Relaxed crystal structures

LiCe2N3 (Immm), relaxed in r2SCAN+rVV10:
{"group": "Immm", "cell": {"a": 3.781, "b": 3.296, "c": 12.775}, "sites": [["Li", "2a", 0, 0, 0], ["Ce", "4i", 0, 0, 0.3549], ["N", "4i", 0, 0, 0.1782], ["N", "2b", 0.5, 0, 0]]}

LiCeNS (P4/nmm), relaxed in r2SCAN+rVV10:
{"group": "P4/nmm", "origin": 2, "cell": {"a": 3.89, "c": 8.599}, "sites": [["Ce", "2c", 0.25, 0.25, 0.1341], ["N", "2a", 0.75, 0.25, 0], ["Li", "2b", 0.75, 0.25, 0.5], ["S", "2c", 0.25, 0.25, 0.667]]}

LiCeNF2 (Cmcm), relaxed in r2SCAN+rVV10:
{"group": "Cmcm", "cell": {"a": 3.895, "b": 16.217, "c": 3.9}, "sites": [["Ce", "4c", 0, 0.3231, 0.25], ["N", "4c", 0, 0.7554, 0.25], ["F", "4c", 0, 0.9328, 0.25], ["F", "4c", 0, 0.5821, 0.25], ["Li", "4c", 0, 0.0488, 0.25]]}

LiCeON (P4/nmm), relaxed in r2SCAN+rVV10:
{"group": "P4/nmm", "origin": 2, "cell": {"a": 4.003, "c": 7.932}, "sites": [["Ce", "2c", 0.25, 0.25, 0.139], ["N", "2a", 0.75, 0.25, 0], ["Li", "2b", 0.75, 0.25, 0.5], ["O", "2c", 0.25, 0.25, 0.4079]]}

LiCeON (P4/nmm), no spin, relaxed in r2SCAN+rVV10:
{"group": "P4/nmm", "origin": 2, "cell": {"a": 3.686, "c": 7.15}, "sites": [["Ce", "2c", 0.25, 0.25, 0.1717], ["N", "2a", 0.75, 0.25, 0], ["Li", "2b", 0.75, 0.25, 0.5], ["O", "2c", 0.25, 0.25, 0.614]]}

LiCeNSe (P4/nmm), relaxed in r2SCAN+D4:
{"group": "P4/nmm", "origin": 2, "cell": {"a": 3.96, "c": 8.959}, "sites": [["Ce", "2c", 0.25, 0.25, 0.1254], ["N", "2a", 0.75, 0.25, 0], ["Li", "2b", 0.75, 0.25, 0.5], ["Se", "2c", 0.25, 0.25, 0.6746]]}

LiCeNH2 (Cmcm), relaxed in r2SCAN+rVV10:
{"group": "Cmcm", "cell": {"a": 3.947, "b": 15.746, "c": 3.952}, "sites": [["Ce", "4c", 0, 0.3226, 0.25], ["N", "4c", 0, 0.755, 0.25], ["H", "4c", 0, 0.9299, 0.25], ["H", "4c", 0, 0.5851, 0.25], ["Li", "4c", 0, 0.0514, 0.25]]}
